Relaxed point defects in In2SeS (R3m)

Each is one defect in a periodic cell, named by the atoms that it adds and removes. Nearby atoms may have rearranged, and its site needn't be the most stable one. Unless it was free, the lattice is the bulk crystal's, which may come from another functional.

One interstitial In atom (In25S12Se12, charge +1), relaxed in r2SCAN+rVV10:
49
Lattice="-7.8901 2.2777 -8.2714 -1.9725 -7.9719 -8.2714 -9.8627 1.1388 8.2714" pbc="T T T"
In -9.811 -5.681 -16.341
In -9.832 -5.703 -13.583
Se -7.826 -4.525 -12.405
Se -11.819 -4.535 -12.344
S -5.924 -3.449 -9.464
S -13.842 -3.424 -9.439
S -9.818 -3.371 -9.408
S -3.955 -6.899 -9.24
S -7.856 -0.048 -9.136
In -15.822 -4.59 -8.369
In -11.82 -4.541 -8.368
In -7.868 -4.568 -8.27
In -3.969 -4.528 -8.283
In -5.816 -1.266 -8.212
In -13.916 -1.222 -8.181
In -9.856 -1.241 -8.042
In -15.806 -4.504 -5.588
In -11.827 -4.477 -5.589
In -17.69 -1.201 -5.598
In -7.886 -4.585 -5.464
In -4.028 -4.618 -5.516
In -5.935 -1.267 -5.454
In -13.859 -1.16 -5.395
In -9.852 -1.18 -5.282
In -11.837 2.273 -5.313
Se -1.975 -3.387 -4.451
Se -3.898 -0.006 -4.38
Se -13.821 -3.493 -4.197
Se -15.852 0.004 -4.155
Se -7.962 -6.853 -4.134
Se -9.878 -3.516 -4.119
Se -5.917 -3.491 -4.089
Se -11.874 -0.037 -4.076
Se -7.82 -0.047 -4.084
In -1.906 -1.229 -2.55
S -9.769 1.164 -1.251
S -9.954 -5.772 -1.187
S -11.853 -2.368 -1.241
S -7.878 -2.336 -1.209
S -13.896 1.118 -1.25
S -5.837 1.118 -1.132
S -3.969 -2.347 -0.893
In -11.823 -0.007 -0.358
In -9.859 -3.472 -0.111
In -7.847 -0.049 -0.095
In -3.995 -0.012 0.192
In -11.866 0.006 2.382
In -7.821 -0.075 2.688
Se -9.895 1.11 3.794

One interstitial In atom (In25S12Se12, charge +2, atomic moments summing to 0.7 μB), relaxed in r2SCAN+rVV10:
49
Lattice="-7.8901 2.2777 -8.2714 -1.9725 -7.9719 -8.2714 -9.8627 1.1388 8.2714" pbc="T T T"
In -9.803 -5.669 -16.308
In -9.834 -5.703 -13.552
Se -7.819 -4.535 -12.383
Se -11.816 -4.52 -12.324
S -5.929 -3.454 -9.449
S -13.826 -3.432 -9.439
S -9.833 -3.371 -9.396
S -3.954 -6.961 -9.262
S -7.956 0.003 -9.193
In -15.807 -4.584 -8.348
In -11.82 -4.561 -8.348
In -7.887 -4.581 -8.269
In -13.881 -1.211 -8.232
In -9.868 -1.258 -8.013
In -15.784 -4.498 -5.558
In -11.837 -4.487 -5.555
In -17.678 -1.202 -5.562
In -7.911 -4.597 -5.473
In -4.031 -4.634 -5.522
In -5.974 -1.241 -5.489
In -13.81 -1.152 -5.425
In -9.839 -1.192 -5.252
In -11.839 2.279 -5.277
Se -1.982 -3.355 -4.437
Se -3.871 -0.057 -4.402
Se -13.814 -3.468 -4.182
Se -15.814 -0.017 -4.162
Se -7.97 -6.842 -4.114
Se -9.88 -3.532 -4.1
Se -5.924 -3.472 -4.146
Se -11.86 -0.037 -4.063
Se -7.812 -0.045 -4.06
In -1.936 -1.212 -2.602
S -11.843 -2.398 -1.267
S -13.901 1.143 -1.267
S -9.763 1.165 -1.268
S -9.945 -5.77 -1.154
S -7.879 -2.327 -1.187
S -5.843 1.102 -1.121
S -3.892 -2.291 -0.936
In -11.823 -0.02 -0.43
In -9.861 -3.468 -0.084
In -7.861 -0.041 -0.073
In -13.816 -3.402 -0.04
In -15.713 -0.086 -0.007
In -4.006 0.005 0.229
In -11.854 -0.012 2.311
In -7.818 -0.082 2.718
Se -9.942 1.068 3.829

One interstitial In atom (In25S12Se12, charge -2, atomic moments summing to 0.5 μB), relaxed in r2SCAN+rVV10:
49
Lattice="-7.8901 2.2777 -8.2714 -1.9725 -7.9719 -8.2714 -9.8627 1.1388 8.2714" pbc="T T T"
In -9.837 -5.747 -13.68
Se -7.844 -4.585 -12.377
Se -11.829 -4.705 -12.333
S -10.437 -3.318 -9.725
S -3.988 -6.806 -9.473
S -7.986 0.381 -9.498
S -14.051 -3.438 -9.397
S -7.287 -2.789 -9.042
In -9.636 -1.288 -8.474
In -12.053 -4.537 -8.32
In -2.107 -7.755 -8.171
In -15.907 -4.643 -8.238
In -8.776 -4.741 -8.062
In -6.135 -0.696 -8.083
In -5.549 -3.851 -7.335
In -9.695 -1.24 -5.663
In -11.586 -4.585 -5.59
In -13.717 -1.126 -5.579
In -15.812 -4.653 -5.459
In -11.755 2.252 -5.535
In -17.658 -1.153 -5.401
In -7.533 -4.651 -5.34
In -3.739 -4.594 -5.253
In -5.765 -1.366 -5.315
Se -13.719 -3.455 -4.297
Se -11.685 -0.096 -4.316
Se -9.67 -3.457 -4.218
Se -7.825 -0.097 -4.186
Se -7.808 -6.971 -4.105
Se -15.636 -0.051 -4.143
Se -3.836 -0.035 -4.094
Se -1.749 -3.37 -3.985
Se -5.718 -3.484 -3.705
In -13.958 -3.03 -1.494
S -11.495 -2.178 -1.25
S -5.955 1.116 -1.19
S -9.919 -5.665 -1.062
S -7.857 -2.308 -1.115
S -3.877 -2.226 -1.058
S -13.826 1.037 -1.087
S -9.904 1.112 -1.054
In -5.846 -3.412 -0.088
In -7.871 -0.024 -0.018
In -3.966 0.098 -0.037
In -9.796 -3.418 0.082
In -11.854 -0.088 0.065
In -11.743 -0.04 2.848
In -7.784 -0.036 2.77
Se -9.736 1.168 4.056

In in place of one S atom (In25S11Se12, charge +2, atomic moments summing to 0.5 μB), relaxed in r2SCAN+rVV10:
48
Lattice="-7.8901 2.2777 -8.2714 -1.9725 -7.9719 -8.2714 -9.8627 1.1388 8.2714" pbc="T T T"
In -9.825 -5.649 -13.765
Se -11.817 -4.55 -12.448
Se -7.888 -4.605 -12.361
S -13.747 -3.376 -9.47
S -9.832 -3.404 -9.457
S -4.056 -6.81 -9.41
S -5.873 -3.367 -9.447
S -7.921 0.012 -9.354
In -11.804 -4.566 -8.378
In -7.845 -4.526 -8.35
In -2.053 -7.922 -8.331
In -9.874 -1.187 -8.253
In -15.717 -4.391 -8.24
In -11.889 -4.548 -5.603
In -7.844 -4.534 -5.559
In -3.98 -4.548 -5.487
In -5.909 -1.156 -5.498
In -13.799 -1.149 -5.496
In -15.771 -4.558 -5.419
In -9.877 -1.126 -5.435
In -11.815 2.249 -5.427
In -17.734 -1.18 -5.313
Se -7.989 -6.792 -4.173
Se -9.883 -3.54 -4.175
Se -13.77 -3.423 -4.168
Se -5.941 -3.414 -4.153
Se -1.996 -3.411 -4.172
Se -15.741 0.029 -4.153
Se -7.884 0.019 -4.217
Se -3.94 -0.025 -4.171
Se -11.852 -0.021 -4.124
In -10.011 -5.731 -2.272
S -7.877 -2.29 -1.173
S -9.865 1.129 -1.213
S -5.914 1.154 -1.175
S -11.731 -2.378 -1.073
S -3.915 -2.254 -1.097
S -13.827 1.261 -1.121
In -11.83 0.013 -0.09
In -7.888 0.015 -0.093
In -13.809 -3.404 -0.001
In -5.89 -3.407 -0.021
In -15.758 0.033 -0.008
In -4.007 0.014 0.032
In -9.72 -3.4 0.146
In -11.921 -0.053 2.713
In -7.889 -0.052 2.682
Se -9.86 1.13 3.99
